Relaxed point defects in Ta9VO25 (I-4)

Each is one defect in a periodic cell, named by the atoms that it adds and removes. Nearby atoms may have rearranged, and its site needn't be the most stable one. Unless it was free, the lattice is the bulk crystal's, which may come from another functional.

Sn in place of one V atom (O75SnTa27V2, atomic moments summing to 0.9 μB), loosely relaxed in r2SCAN:
105
Lattice="0 0 -11.4833 7.8671 -7.8671 -5.7416 -7.8671 -7.8671 -5.7416" pbc="T T T"
O -2.761 -12.312 -19.181
Ta 1.541 -12.242 -19.177
O 0.825 -13.922 -19.149
O -0.206 -11.346 -19.141
Ta -1.901 -10.619 -19.135
O 1.747 -11.729 -17.263
O 4.467 -10.654 -17.333
O -2.348 -10.417 -17.2
Ta 2.76 -9.778 -17.239
Ta -4.372 -9.461 -17.186
O 0.903 -8.95 -17.222
O -6.025 -8.683 -17.207
O 3.495 -8.084 -17.211
Ta -7.843 -7.878 -17.219
Ta -0.002 -15.721 -15.303
O 0.798 -13.908 -15.299
Ta 1.612 -12.26 -15.33
O -0.169 -11.314 -15.343
Ta -1.874 -10.644 -15.287
O 2.528 -10.196 -15.349
O -3.898 -9.654 -15.252
O -1.294 -8.752 -15.338
O 3.905 -6.101 -15.321
O -2.411 -5.588 -15.275
O -2.779 -12.323 -15.164
O 1.174 -6.872 -15.223
V -0.03 -7.9 -14.509
O 0.881 -9.07 -13.519
O 1.797 -11.804 -13.423
O 4.437 -10.624 -13.403
Ta 2.714 -9.685 -13.397
O 3.478 -8.014 -13.382
O -3.55 -7.645 -13.412
O 6.063 -7.029 -13.422
Ta 4.413 -6.234 -13.415
Ta -2.874 -5.947 -13.388
O 2.397 -5.225 -13.423
O -4.48 -5.021 -13.396
O -1.783 -3.992 -13.401
O -2.21 -10.28 -13.298
Ta -4.395 -9.487 -13.345
O -6.052 -8.701 -13.342
O -0.939 -6.946 -13.165
O 0.944 -14.019 -11.512
O -2.845 -12.332 -11.452
Ta 1.651 -12.318 -11.515
O -0.235 -11.658 -11.527
O 2.447 -10.23 -11.521
O -3.778 -9.548 -11.455
O 7.824 -7.849 -11.475
O 1.572 -6.962 -11.499
O 3.992 -5.998 -11.476
O -2.484 -5.6 -11.487
Ta 1.954 -5.065 -11.509
O 0.137 -4.602 -11.498
Ta -1.617 -3.484 -11.475
O -0.738 -1.89 -11.48
Ta -1.85 -10.788 -11.44
O 2.796 -3.35 -11.436
Sn -0.317 -7.19 -11.275
O -0.292 -9.193 -10.967
O 0.618 -9.267 -9.808
O -4.478 -5.034 -9.685
O 1.753 -11.824 -9.598
O 4.37 -10.618 -9.596
O -2.314 -10.342 -9.559
Ta 2.649 -9.699 -9.616
Ta -4.398 -9.468 -9.56
O -6.074 -8.697 -9.585
O 3.375 -8.016 -9.579
O -0.976 -6.594 -9.577
O -1.821 -3.918 -9.571
O -0.016 -0.044 -9.563
O -3.532 -7.657 -9.497
O 6.024 -7.056 -9.542
Ta 4.388 -6.244 -9.548
Ta -2.805 -5.977 -9.485
O 2.363 -5.28 -9.54
O 2.366 -10.129 -7.719
O 1.162 -6.993 -7.686
Ta 1.847 -5.075 -7.665
O 0.162 -4.366 -7.672
O -3.895 -9.63 -7.638
O -1.147 -8.743 -7.579
O 3.883 -6.125 -7.629
O -2.536 -5.505 -7.621
Ta -1.669 -3.43 -7.639
O -0.83 -1.804 -7.622
Ta 0.001 -0.008 -7.646
O 2.81 -3.4 -7.543
V 0.025 -7.84 -6.722
O -0.828 -6.659 -5.805
O -3.422 -7.688 -5.708
O 6.067 -7.034 -5.729
Ta 4.372 -6.325 -5.734
Ta -2.732 -5.994 -5.699
O 2.301 -5.389 -5.743
O -4.411 -5.094 -5.7
O -1.791 -3.951 -5.72
Ta 1.84 -5.035 -3.851
O 2.828 -3.373 -3.902
O 0.167 -4.291 -3.824
Ta -1.69 -3.412 -3.819
O -0.891 -1.778 -3.826
O -0.034 -0.048 -1.906

Sn in place of one V atom (O75SnTa27V2, charge +2, atomic moments summing to 0.8 μB), loosely relaxed in r2SCAN:
105
Lattice="0 0 -11.4833 7.8671 -7.8671 -5.7416 -7.8671 -7.8671 -5.7416" pbc="T T T"
O 0.845 -13.915 -19.176
O -2.767 -12.333 -19.152
Ta 1.516 -12.216 -19.161
O -0.222 -11.354 -19.155
Ta -1.919 -10.629 -19.15
O 1.723 -11.711 -17.259
O 4.465 -10.662 -17.32
O 0.9 -8.95 -17.262
O -0.027 -15.697 -17.218
O -2.343 -10.384 -17.209
Ta 2.734 -9.77 -17.232
Ta -4.376 -9.454 -17.202
O -6 -8.616 -17.205
O 3.488 -8.096 -17.212
Ta -7.826 -7.878 -17.217
O 0.818 -13.906 -15.279
Ta 1.603 -12.248 -15.318
O -0.166 -11.301 -15.334
Ta -1.885 -10.671 -15.309
O 2.515 -10.168 -15.318
O -3.883 -9.664 -15.278
O -1.175 -8.721 -15.328
O 3.912 -6.13 -15.322
O -2.405 -5.584 -15.271
O -2.737 -12.353 -15.217
O 1.109 -6.962 -15.213
V -0.007 -7.939 -14.381
O 0.832 -9.094 -13.486
O 1.829 -11.79 -13.405
O -2.255 -10.286 -13.35
Ta 2.81 -9.729 -13.384
Ta -4.392 -9.496 -13.375
O -6.046 -8.713 -13.366
O 3.457 -8.021 -13.379
Ta -7.833 -7.866 -13.39
O -3.554 -7.645 -13.441
O 6.074 -7.059 -13.412
Ta 4.442 -6.261 -13.409
Ta -2.912 -5.937 -13.414
O 2.42 -5.286 -13.424
O -4.485 -4.987 -13.384
O -1.743 -4.019 -13.376
O 4.469 -10.61 -13.335
O -0.937 -6.902 -13.233
O -0.214 -11.446 -11.554
O 0.832 -13.936 -11.475
O -2.817 -12.386 -11.483
Ta 1.609 -12.278 -11.499
Ta -1.924 -10.788 -11.479
O 2.424 -10.155 -11.477
O -3.784 -9.554 -11.47
O 1.471 -6.968 -11.491
O 3.971 -6.03 -11.473
O -2.411 -5.689 -11.475
Ta 2.027 -5.108 -11.5
O 0.133 -4.675 -11.456
Ta -1.626 -3.453 -11.457
O 2.71 -3.325 -11.459
O -0.697 -1.903 -11.484
Sn -0.44 -6.801 -11.265
O -0.697 -8.912 -11.026
O 0.195 -9.203 -10.027
O -4.477 -4.993 -9.747
O 1.742 -11.707 -9.584
O -2.355 -10.391 -9.573
Ta 2.91 -9.814 -9.591
Ta -4.396 -9.476 -9.568
O -6.068 -8.726 -9.602
O 3.4 -8.047 -9.585
Ta -7.84 -7.854 -9.562
O -1.828 -3.902 -9.552
O -0.025 -0.043 -9.564
O 4.513 -10.645 -9.55
O 6.033 -7.113 -9.547
Ta 4.412 -6.29 -9.544
O 2.401 -5.294 -9.54
O -3.574 -7.663 -9.45
O -1.028 -6.551 -9.443
Ta -2.859 -5.976 -9.413
O 2.399 -10.123 -7.719
O -1.107 -8.782 -7.659
O 1.178 -7.003 -7.706
Ta 1.878 -5.101 -7.666
O 0.182 -4.388 -7.666
O -3.902 -9.655 -7.646
O 3.905 -6.145 -7.644
O -2.628 -5.453 -7.584
Ta -1.586 -3.446 -7.625
O -0.8 -1.811 -7.614
O 2.822 -3.418 -7.544
V 0.015 -7.84 -6.763
O -0.874 -6.671 -5.874
Ta 4.396 -6.367 -5.751
O -3.434 -7.682 -5.71
O 6.062 -7.103 -5.744
Ta -2.771 -5.982 -5.682
O 2.322 -5.448 -5.746
O -1.744 -3.957 -5.699
O -4.457 -5.074 -5.632
Ta 1.952 -5.1 -3.852
O 2.814 -3.41 -3.911
O 0.238 -4.394 -3.804
Ta -1.479 -3.496 -3.798
O -0.786 -1.826 -3.81
O -0.008 -0.028 -1.905

Si in place of one Ta atom (O75SiTa26V3, charge +1), loosely relaxed in r2SCAN:
105
Lattice="0 0 -11.4833 7.8671 -7.8671 -5.7416 -7.8671 -7.8671 -5.7416" pbc="T T T"
Ta 1.611 -12.256 -19.156
O -0.18 -11.355 -19.169
Ta -1.876 -10.655 -19.153
O 0.899 -13.942 -19.138
O -2.785 -12.319 -19.099
O 4.461 -10.625 -17.344
O 0.899 -8.947 -17.303
O -6.017 -8.678 -17.311
O 1.765 -11.744 -17.248
O -2.322 -10.356 -17.215
Ta 2.79 -9.729 -17.225
Ta -4.393 -9.488 -17.228
Ta -7.828 -7.846 -17.193
O 3.507 -8.051 -17.135
O -2.467 -5.489 -15.367
Ta 0.012 -15.698 -15.299
O 0.795 -13.885 -15.288
O -2.81 -12.322 -15.278
Ta 1.617 -12.246 -15.326
O -0.189 -11.342 -15.329
Ta -1.884 -10.663 -15.329
O 2.496 -10.184 -15.336
O -3.95 -9.683 -15.269
O -1.172 -8.763 -15.262
O -7.635 -7.904 -15.281
O 1.13 -6.953 -15.287
O 3.871 -6.091 -15.242
V -0.006 -7.862 -14.375
O 0.895 -8.992 -13.456
O -0.922 -6.726 -13.452
O -4.425 -4.999 -13.451
O 1.782 -11.744 -13.419
O 4.453 -10.66 -13.436
O -2.401 -10.375 -13.388
Ta 2.792 -9.735 -13.394
Ta -4.243 -9.219 -13.384
O -6.038 -8.924 -13.371
Ta -7.843 -7.886 -13.377
O -3.543 -7.538 -13.414
O 6.097 -7.033 -13.369
Ta 4.413 -6.263 -13.353
Ta -2.711 -5.807 -13.424
O 2.289 -5.333 -13.352
O -1.741 -3.94 -13.441
O 3.503 -8.041 -13.347
O 0.841 -13.899 -11.499
Ta 1.617 -12.242 -11.502
O -0.18 -11.342 -11.53
Ta -1.881 -10.667 -11.484
O 2.485 -10.178 -11.503
O -3.929 -9.671 -11.503
O -1.174 -8.757 -11.488
O -7.665 -7.881 -11.481
O 3.843 -6.056 -11.451
O -2.479 -5.51 -11.518
O 0.173 -4.375 -11.458
Ta -1.608 -3.422 -11.483
O -2.772 -12.337 -11.426
O 1.143 -6.961 -11.432
Ta 1.87 -5.078 -11.44
O 2.783 -3.399 -11.444
O -0.797 -1.791 -11.436
V -0.023 -7.877 -10.562
O 6.068 -7.058 -9.747
O 1.769 -11.751 -9.592
O 4.473 -10.616 -9.626
O -2.311 -10.348 -9.565
Ta 2.767 -9.72 -9.57
Ta -4.404 -9.468 -9.555
O 0.859 -9.012 -9.625
O 3.432 -8.015 -9.577
O -3.476 -7.693 -9.632
O -0.899 -6.72 -9.638
Ta -2.789 -5.987 -9.594
O -4.484 -5.109 -9.629
O -1.915 -3.923 -9.633
O -6.038 -8.674 -9.472
Ta 4.431 -6.273 -9.511
O 2.273 -5.286 -9.43
O 0.09 -4.377 -8.074
Si 1.393 -5.289 -8.036
O 2.477 -10.158 -7.683
O -3.88 -9.639 -7.654
O 1.125 -6.855 -7.68
O -2.508 -5.563 -7.695
Ta -1.599 -3.459 -7.712
O -0.854 -1.786 -7.652
O -1.159 -8.735 -7.604
O 7.813 -7.843 -7.642
O 4.277 -6.304 -7.612
O 2.275 -4.515 -6.805
V -0.01 -7.832 -6.729
O -0.874 -6.712 -5.791
Ta -2.794 -5.984 -5.766
O -4.448 -5.062 -5.782
O -1.713 -3.966 -5.808
O -3.462 -7.688 -5.686
Ta 4.473 -6.293 -5.712
O 2.444 -5.478 -5.714
O 6.129 -7.061 -5.488
Ta -1.601 -3.42 -3.906
O -0.802 -1.784 -3.884
Ta 1.882 -5.066 -3.763
O 0.194 -4.357 -3.847
O 2.795 -3.404 -3.848

Si in place of one Ta atom (O75SiTa26V3, charge +3), loosely relaxed in r2SCAN:
105
Lattice="0 0 -11.4833 7.8671 -7.8671 -5.7416 -7.8671 -7.8671 -5.7416" pbc="T T T"
O 0.091 -15.521 -20.977
Si 1.345 -11.672 -19.503
O -0.209 -11.388 -19.232
Ta -1.946 -10.602 -19.189
O 1.858 -13.225 -19.088
O -2.79 -12.303 -19.14
O 2.487 -13.039 -17.784
O 4.431 -10.7 -17.356
O 0.103 -15.513 -17.256
O 1.717 -11.889 -17.256
O 0.9 -9.092 -17.332
O 3.497 -8.06 -17.27
O -2.325 -10.354 -17.243
Ta 2.796 -9.727 -17.222
Ta -4.437 -9.515 -17.231
O -6.09 -8.729 -17.195
Ta 7.849 -7.878 -17.172
O -0.144 -11.324 -15.406
Ta -1.866 -10.648 -15.359
O 2.532 -10.199 -15.366
O 1.216 -7.057 -15.351
O -2.751 -12.321 -15.297
O -3.883 -9.625 -15.329
O -1.102 -8.741 -15.322
O 3.91 -6.089 -15.322
O -2.573 -5.572 -15.269
Ta 1.577 -12.32 -15.209
O 0.79 -13.941 -15.117
V 0.118 -7.966 -14.433
O 0.932 -9.108 -13.498
O 1.807 -11.739 -13.392
O 4.504 -10.683 -13.443
O -2.316 -10.307 -13.432
Ta 2.872 -9.741 -13.433
Ta -4.409 -9.453 -13.423
O -6.041 -8.605 -13.407
O 3.552 -8.052 -13.428
O -3.485 -7.603 -13.402
O 6.124 -6.977 -13.392
O -0.716 -6.775 -13.396
Ta 4.437 -6.235 -13.409
Ta -2.431 -6.117 -13.388
O 2.318 -5.416 -13.414
O -1.793 -4.017 -13.412
O 0.812 -13.929 -11.566
O -0.179 -11.335 -11.578
O -2.776 -12.309 -11.507
Ta 1.584 -12.294 -11.513
Ta -1.866 -10.621 -11.543
O 2.548 -10.144 -11.525
O -3.902 -9.618 -11.513
O 3.907 -6.098 -11.5
O -2.544 -5.562 -11.529
Ta 1.854 -5.117 -11.522
O 0.155 -4.407 -11.549
Ta -1.627 -3.471 -11.476
O 2.78 -3.439 -11.487
O -1.119 -8.741 -11.449
O 1.161 -7.016 -11.424
O -0.856 -1.812 -11.341
V 0.007 -7.873 -10.489
Ta 2.807 -9.707 -9.661
O 1.658 -11.708 -9.628
O -2.336 -10.354 -9.602
Ta -4.427 -9.493 -9.61
O 0.905 -9.026 -9.57
O -6.08 -8.711 -9.603
O 3.497 -8.037 -9.557
O -3.515 -7.702 -9.56
O 6.045 -7.07 -9.602
O -0.918 -6.705 -9.626
Ta 4.413 -6.234 -9.591
Ta -2.814 -6.023 -9.583
O 2.33 -5.375 -9.584
O -4.483 -5.071 -9.627
O -1.797 -4.004 -9.593
O 4.442 -10.679 -9.534
O 2.371 -10.38 -7.71
O -3.89 -9.663 -7.677
O 3.892 -6.078 -7.671
O -2.527 -5.556 -7.666
Ta 1.907 -5.088 -7.688
O 0.184 -4.399 -7.691
Ta -1.615 -3.616 -7.656
O 2.751 -3.362 -7.665
O -1.131 -8.759 -7.646
O 1.119 -6.966 -7.612
O -0.83 -1.879 -7.61
Ta -0.074 -0.189 -7.617
V -0.006 -7.874 -6.697
O -3.531 -7.706 -5.768
O -0.926 -6.746 -5.775
O 2.334 -5.37 -5.755
O 6.051 -7.05 -5.711
Ta 4.416 -6.221 -5.75
Ta -2.824 -6.033 -5.717
O -4.473 -5.064 -5.734
O -1.795 -4.021 -5.736
Ta 1.878 -5.097 -3.855
O -0.825 -1.836 -3.928
O 0.151 -4.456 -3.822
Ta -1.619 -3.485 -3.841
O 2.764 -3.422 -3.833
Ta -0.021 -0.023 -3.802
O -0.036 -0.07 -1.891

Si in place of one Ta atom (O75SiTa26V3, charge +2, atomic moments summing to 0.9 μB), loosely relaxed in r2SCAN:
105
Lattice="0 0 -11.4833 7.8671 -7.8671 -5.7416 -7.8671 -7.8671 -5.7416" pbc="T T T"
Ta 0.002 -15.707 -22.942
O 0.096 -15.525 -20.981
Ta -1.895 -10.682 -19.153
O 2.106 -13.342 -19.134
O -2.79 -12.352 -19.115
Si 1.442 -11.662 -19.138
O -0.176 -11.504 -19.146
O 1.687 -11.678 -17.358
O 0.098 -15.528 -17.292
O 4.445 -10.643 -17.31
O -2.332 -10.381 -17.225
Ta 2.775 -9.73 -17.185
Ta -4.43 -9.519 -17.224
O 0.881 -8.987 -17.227
O -6.082 -8.716 -17.223
O 3.471 -8.039 -17.237
Ta 1.587 -12.236 -15.377
Ta 0.003 -15.705 -15.323
O 0.797 -13.882 -15.303
O -2.78 -12.34 -15.286
O -0.188 -11.31 -15.325
Ta -1.901 -10.657 -15.324
O 2.514 -10.205 -15.325
O -3.913 -9.645 -15.309
O -1.157 -8.738 -15.279
O 1.171 -7.028 -15.298
O 3.894 -6.109 -15.303
O -2.529 -5.574 -15.277
V 0.058 -7.942 -14.391
O 0.893 -9.089 -13.463
O 0 -15.694 -13.396
O 1.789 -11.791 -13.402
O 4.477 -10.684 -13.407
O -2.353 -10.341 -13.396
Ta 2.805 -9.794 -13.386
Ta -4.428 -9.498 -13.395
O -6.058 -8.642 -13.4
O 3.5 -8.091 -13.383
O -3.489 -7.667 -13.388
O 6.087 -7.038 -13.395
O -0.788 -6.757 -13.393
Ta 4.402 -6.287 -13.395
Ta -2.557 -6.11 -13.383
O 2.316 -5.413 -13.396
O -4.496 -4.994 -13.433
O -1.79 -3.98 -13.403
O 0.811 -13.886 -11.483
O -2.784 -12.323 -11.473
O -0.183 -11.314 -11.507
Ta -1.885 -10.632 -11.498
O 2.497 -10.196 -11.477
O -3.918 -9.642 -11.475
O 3.888 -6.118 -11.482
O -2.542 -5.557 -11.52
Ta 1.846 -5.116 -11.506
O 0.153 -4.394 -11.523
Ta -1.623 -3.444 -11.483
O 2.77 -3.436 -11.473
Ta 1.587 -12.238 -11.421
O -1.171 -8.736 -11.441
O 1.134 -7.001 -11.435
O -0.83 -1.792 -11.378
V -0.025 -7.861 -10.504
O -4.487 -5.068 -9.677
O -2.327 -10.383 -9.559
Ta 2.768 -9.739 -9.593
Ta -4.423 -9.505 -9.568
O 0.868 -9.006 -9.601
O -6.074 -8.703 -9.575
O 6.036 -7.081 -9.605
O -0.93 -6.703 -9.605
Ta 4.393 -6.262 -9.575
Ta -2.836 -6.016 -9.59
O 2.311 -5.379 -9.57
O -1.81 -3.997 -9.594
O 4.447 -10.645 -9.528
O 3.456 -8.044 -9.527
O -3.518 -7.705 -9.548
O 1.689 -11.682 -9.444
O 2.345 -10.225 -7.66
O -3.872 -9.68 -7.652
O 3.886 -6.085 -7.653
O -2.568 -5.546 -7.661
Ta 1.875 -5.12 -7.673
O 0.156 -4.43 -7.672
Ta -1.658 -3.639 -7.655
Ta -0.096 -0.232 -7.65
O -1.106 -8.832 -7.615
O 1.132 -6.993 -7.615
O 2.732 -3.394 -7.639
O -0.836 -1.918 -7.648
V -0.016 -7.873 -6.687
O -0.936 -6.723 -5.799
O -3.528 -7.706 -5.734
O 6.047 -7.059 -5.714
Ta 4.402 -6.242 -5.737
Ta -2.837 -6.023 -5.696
O 2.315 -5.375 -5.736
O -4.479 -5.056 -5.67
O -1.803 -4.007 -5.724
O -0.81 -1.806 -3.925
Ta 1.863 -5.102 -3.84
O 0.152 -4.423 -3.817
Ta -1.616 -3.451 -3.83
O 2.762 -3.427 -3.801

Si in place of one Ta atom (O75SiTa26V3, atomic moments summing to 0.9 μB), loosely relaxed in r2SCAN:
105
Lattice="0 0 -11.4833 7.8671 -7.8671 -5.7416 -7.8671 -7.8671 -5.7416" pbc="T T T"
O -0.164 -11.312 -19.155
Ta -1.846 -10.586 -19.151
O 0.794 -13.921 -19.133
O -2.743 -12.314 -19.115
Ta 1.633 -12.271 -19.146
O 0.956 -8.88 -17.373
O 1.773 -11.749 -17.232
O 4.463 -10.667 -17.225
O -2.316 -10.347 -17.221
Ta 2.802 -9.729 -17.223
Ta -4.43 -9.481 -17.218
O -6.069 -8.669 -17.187
O 3.526 -8.046 -17.239
O 0.805 -13.914 -15.336
O -2.759 -12.326 -15.281
Ta 1.608 -12.267 -15.32
O -0.173 -11.329 -15.325
Ta -1.87 -10.619 -15.325
O 2.504 -10.165 -15.324
O -3.923 -9.683 -15.3
O -1.125 -8.754 -15.269
O 7.783 -7.887 -15.312
O 1.168 -6.991 -15.261
O 3.884 -6.082 -15.318
O -2.515 -5.585 -15.31
V 0.022 -7.871 -14.34
O 1.784 -11.76 -13.411
O 4.53 -10.643 -13.416
O -2.343 -10.382 -13.391
Ta 2.809 -9.734 -13.39
Ta -4.494 -9.65 -13.393
O 0.911 -9.018 -13.432
O -6.073 -8.715 -13.397
O 3.491 -8.046 -13.378
Ta 7.844 -7.855 -13.396
O -3.515 -7.766 -13.383
O 6.009 -7.081 -13.396
O -0.889 -6.734 -13.423
Ta 4.376 -6.194 -13.384
Ta -2.801 -6.101 -13.386
O 2.342 -5.386 -13.373
O -4.478 -5.127 -13.419
O -1.78 -3.983 -13.405
O 0.805 -13.913 -11.467
O -2.762 -12.321 -11.454
Ta 1.602 -12.265 -11.493
O -0.175 -11.333 -11.515
Ta -1.871 -10.617 -11.498
O 2.509 -10.181 -11.497
O -3.93 -9.692 -11.481
O 7.776 -7.891 -11.482
O -2.519 -5.58 -11.498
O 0.175 -4.409 -11.477
Ta -1.608 -3.489 -11.503
O 2.773 -3.403 -11.488
O -0.831 -1.828 -11.511
O -1.132 -8.751 -11.449
O 1.168 -6.998 -11.436
O 3.889 -6.085 -11.444
Ta 1.876 -5.092 -11.425
V 0.016 -7.867 -10.517
O 1.775 -11.772 -9.584
O 4.459 -10.678 -9.626
O -2.318 -10.346 -9.562
Ta 2.794 -9.734 -9.558
Ta -4.437 -9.49 -9.566
O 0.903 -9.001 -9.57
O -6.077 -8.681 -9.607
Ta 7.814 -7.857 -9.564
O -3.489 -7.697 -9.574
O -0.881 -6.725 -9.619
Ta -2.784 -6.011 -9.571
O -4.457 -5.08 -9.566
O -1.743 -4 -9.575
O 3.494 -8.046 -9.507
O 6.011 -7.031 -9.468
Ta 4.349 -6.202 -9.539
O 2.314 -5.319 -9.487
O 2.532 -10.217 -7.667
O -7.828 -7.884 -7.655
O -2.434 -5.576 -7.664
Si 2.048 -5.144 -7.664
O 0.423 -4.447 -7.66
Ta -1.599 -3.505 -7.663
O -0.707 -1.916 -7.656
O -3.907 -9.616 -7.648
O -1.11 -8.698 -7.627
O 1.161 -6.664 -7.635
O 3.703 -5.967 -7.636
O 2.676 -3.536 -7.646
V 0.05 -7.732 -6.779
O 6.021 -7.019 -5.832
O -0.865 -6.73 -5.762
O 2.305 -5.316 -5.789
O -4.46 -5.092 -5.798
O -1.741 -4.01 -5.753
Ta 7.819 -7.857 -5.746
O -3.47 -7.699 -5.718
Ta 4.357 -6.203 -5.742
Ta -2.789 -6.001 -5.724
Ta 1.869 -5.097 -3.891
O 0.172 -4.406 -3.854
Ta -1.613 -3.487 -3.819
O 2.771 -3.41 -3.768
O -0.838 -1.827 -3.799

Ge in place of one V atom (GeO75Ta27V2, charge +1), loosely relaxed in r2SCAN:
105
Lattice="0 0 -11.4833 7.8671 -7.8671 -5.7416 -7.8671 -7.8671 -5.7416" pbc="T T T"
O -0.009 -15.71 -21.06
Ta 1.587 -12.248 -19.15
Ta -1.875 -10.601 -19.17
Ta -0.011 -15.716 -19.149
O 0.823 -13.902 -19.139
O -2.776 -12.279 -19.105
O -0.185 -11.337 -19.113
O 0.827 -9.008 -17.395
O 1.74 -11.723 -17.228
O 4.419 -10.675 -17.175
O -2.357 -10.356 -17.222
Ta 2.785 -9.727 -17.215
Ta -4.443 -9.481 -17.234
O -6.081 -8.661 -17.218
O 3.462 -8.033 -17.21
Ta -0.009 -15.723 -15.321
O 0.765 -13.874 -15.315
O -2.79 -12.321 -15.293
Ta 1.441 -12.184 -15.328
O -0.258 -11.314 -15.332
Ta -1.986 -10.617 -15.33
O 2.354 -10.08 -15.309
O -3.893 -9.602 -15.299
O 1.215 -7.033 -15.268
O 3.892 -6.062 -15.293
O -2.511 -5.55 -15.34
O -1.055 -8.772 -15.232
V 0.038 -7.825 -14.348
O 4.518 -10.681 -13.575
O -0.839 -6.657 -13.517
O 1.748 -11.708 -13.435
O -2.361 -10.36 -13.392
Ta 2.907 -9.777 -13.414
Ta -4.405 -9.434 -13.378
O -6.048 -8.635 -13.4
O 3.524 -8.049 -13.391
O -3.452 -7.659 -13.406
O 6.055 -7.006 -13.394
Ta 4.406 -6.209 -13.384
Ta -2.802 -5.955 -13.4
O 2.326 -5.347 -13.386
O -1.79 -3.948 -13.411
O -4.456 -5.06 -13.342
O 0.901 -8.865 -13.08
Ta -0.014 -15.69 -11.493
O 0.784 -13.866 -11.518
O -2.792 -12.309 -11.464
Ta 1.662 -12.257 -11.511
O -0.151 -11.241 -11.511
Ta -1.884 -10.607 -11.492
O 2.677 -10.263 -11.547
O -3.92 -9.603 -11.477
O 7.851 -7.874 -11.494
O 3.879 -6.097 -11.479
O -2.4 -5.595 -11.48
Ta 1.846 -5.075 -11.484
O 0.216 -4.208 -11.532
Ta -1.591 -3.434 -11.511
O -0.909 -1.745 -11.477
O -1.335 -8.698 -11.429
Ge 0.368 -8.387 -11.357
O 2.809 -3.392 -11.426
O 0.962 -6.762 -11.323
O 1.053 -9.153 -9.955
O 1.822 -11.809 -9.585
O 4.513 -10.685 -9.642
O -2.393 -10.388 -9.555
Ta 2.838 -9.751 -9.552
Ta -4.405 -9.424 -9.568
O -6.019 -8.57 -9.588
O -3.406 -7.644 -9.573
O 6.06 -7.024 -9.588
Ta 4.395 -6.257 -9.574
Ta -2.962 -5.863 -9.598
O 2.377 -5.318 -9.561
O -4.555 -5.038 -9.609
O -1.729 -4.047 -9.614
O 3.542 -8.055 -9.524
O -0.603 -8.747 -8.396
O 2.51 -10.175 -7.676
O -3.999 -9.644 -7.658
O 7.853 -7.878 -7.666
O 1.186 -6.935 -7.661
O -2.428 -5.584 -7.734
Ta 1.941 -5.06 -7.676
O 0.219 -4.392 -7.728
Ta -1.524 -3.498 -7.686
O -0.797 -1.821 -7.681
O 3.903 -6.075 -7.649
O 2.783 -3.361 -7.628
O -1.73 -8.517 -7.408
V 0.011 -7.852 -6.833
O -4.447 -5.116 -5.87
O -0.84 -6.695 -5.832
Ta -2.732 -6.023 -5.758
O -1.75 -3.971 -5.795
O -3.465 -7.691 -5.708
O 6.041 -7.015 -5.743
Ta 4.399 -6.218 -5.732
O 2.332 -5.359 -5.734
Ta -1.579 -3.473 -3.86
Ta 1.902 -5.051 -3.838
O 0.165 -4.463 -3.847
O 2.713 -3.346 -3.841
O -0.758 -1.837 -3.847

Ge in place of one V atom (GeO75Ta27V2, charge +3), loosely relaxed in r2SCAN:
105
Lattice="0 0 -11.4833 7.8671 -7.8671 -5.7416 -7.8671 -7.8671 -5.7416" pbc="T T T"
O 0.753 -13.874 -19.151
O -0.198 -11.281 -19.185
Ta -1.969 -10.755 -19.183
O -2.791 -12.387 -19.099
Ta 1.546 -12.244 -19.127
O -2.283 -10.247 -17.29
Ta -4.46 -9.534 -17.266
O 0.837 -9.031 -17.301
O -6.096 -8.733 -17.266
O 0.025 -15.701 -17.223
O 1.707 -11.745 -17.207
O 4.44 -10.682 -17.177
Ta 2.815 -9.726 -17.2
O 3.466 -8.034 -17.197
O -2.743 -12.318 -15.404
O 1.136 -6.955 -15.362
O 0.651 -13.831 -15.293
Ta 1.405 -12.191 -15.303
O -0.228 -11.203 -15.272
Ta -1.978 -10.576 -15.349
O 2.436 -10.132 -15.293
O -3.914 -9.621 -15.344
O -1.183 -8.685 -15.268
O -7.844 -7.854 -15.31
O 3.885 -6.08 -15.283
O -2.521 -5.531 -15.341
V -0.036 -7.755 -14.426
O 3.462 -8.095 -13.451
O -0.853 -6.605 -13.508
O 0.009 -15.696 -13.398
O 1.746 -11.689 -13.366
O -2.39 -10.379 -13.431
Ta 2.844 -9.826 -13.436
Ta -4.397 -9.398 -13.411
O -6.041 -8.613 -13.396
Ta 7.853 -7.865 -13.399
O -3.443 -7.654 -13.418
O 6.021 -7.101 -13.392
Ta 4.359 -6.348 -13.372
Ta -2.825 -5.935 -13.405
O 2.314 -5.416 -13.376
O -4.493 -5.052 -13.382
O -1.814 -3.937 -13.418
O 4.461 -10.693 -13.309
O 0.854 -8.886 -13.31
O 0.794 -13.919 -11.455
Ta 1.532 -12.287 -11.457
O -0.178 -11.278 -11.511
Ta -1.914 -10.589 -11.513
O -3.889 -9.594 -11.489
O -1.155 -8.783 -11.528
Ge 0.581 -8.624 -11.487
O 3.882 -6.165 -11.468
O -2.462 -5.568 -11.471
Ta 1.834 -5.186 -11.464
O 0.162 -4.4 -11.462
Ta -1.594 -3.491 -11.499
O 2.795 -3.452 -11.513
O -0.844 -1.831 -11.482
Ta -0.033 -0.037 -11.482
O -2.731 -12.338 -11.44
O 2.166 -9.815 -11.421
O 1.17 -6.99 -11.31
O 4.502 -10.608 -9.704
O 1.798 -11.713 -9.579
O -2.361 -10.381 -9.578
Ta -4.383 -9.392 -9.579
O 0.636 -9.16 -9.607
O -5.998 -8.538 -9.569
Ta 7.852 -7.872 -9.567
O -3.349 -7.65 -9.579
O 6.006 -7.121 -9.569
Ta 4.41 -6.239 -9.558
Ta -2.99 -5.851 -9.579
O -4.615 -5.09 -9.555
O -1.809 -4.015 -9.569
Ta 2.9 -9.765 -9.478
O 2.365 -5.32 -9.539
O 3.398 -8.014 -9.444
O -0.163 -8.157 -8.959
O -1.085 -8.672 -7.918
O -3.854 -9.603 -7.675
O -2.465 -5.584 -7.705
Ta 1.973 -5.011 -7.652
O 0.204 -4.431 -7.712
Ta -1.517 -3.517 -7.655
O -0.8 -1.841 -7.667
O 2.502 -10.158 -7.636
O 3.948 -6.016 -7.641
O 2.784 -3.32 -7.623
O 1.378 -6.903 -7.379
V 0.108 -7.813 -6.73
O -0.927 -6.805 -5.858
O -3.575 -7.649 -5.752
Ta -2.861 -5.988 -5.757
O -4.475 -4.98 -5.804
O -1.721 -3.999 -5.764
O 6.037 -7.085 -5.726
Ta 4.425 -6.218 -5.722
O 2.413 -5.242 -5.699
Ta -1.509 -3.513 -3.856
Ta 1.959 -5.034 -3.816
O 0.199 -4.412 -3.827
O 2.746 -3.314 -3.751
O -0.757 -1.845 -3.837
